Relaxed surfaces of Te9La16Ge8KNa (P3m1)

Miller indices refer to the conventional cell with roughly a = 4.5 Å, c = 65.4 Å. A slab's termination, or an adsorbate's site, needn't be the most stable one. Unless it was free, the lattice is the bulk crystal's, which may come from another functional.

A (0001) slab (8 Ge, 1 K, 16 La, 1 Na and 9 Te atoms), relaxed in r2SCAN with the first 29 atoms held:
35
Lattice="4.5396 0 0 -2.2698 3.9314 0 0 0 78.5008" pbc="T T F"
Ge 0 2.621 12.761
La 2.27 1.31 14.463
Te 0 0 16.502
La 0 2.621 18.589
Ge 2.27 1.31 20.236
La 0 0 21.914
Te 0 2.621 23.97
La 2.27 1.31 26.045
Ge 0 0 27.704
La 0 2.621 29.373
Te 2.27 1.31 31.438
La 0 0 33.507
Ge 0 2.621 35.172
La 2.27 1.31 36.838
Te 0 0 38.906
La 0 2.621 40.975
Ge 2.27 1.31 42.641
La 0 0 44.307
Te 0 2.621 46.375
La 2.27 1.31 48.444
Ge 0 0 50.11
La 0 2.621 51.778
Te 2.27 1.31 53.844
La 0 0 55.916
Ge 0 2.621 57.579
La 2.27 1.31 59.257
Te 0 0 61.313
La 0 2.621 63.395
Ge 2.27 1.31 65.046
Na 0 2.621 7.742
Te 2.27 1.31 9.016
La 0 0 11.107
La 0 0 66.773
Te 0 2.621 68.773
K 2.27 1.31 70.747
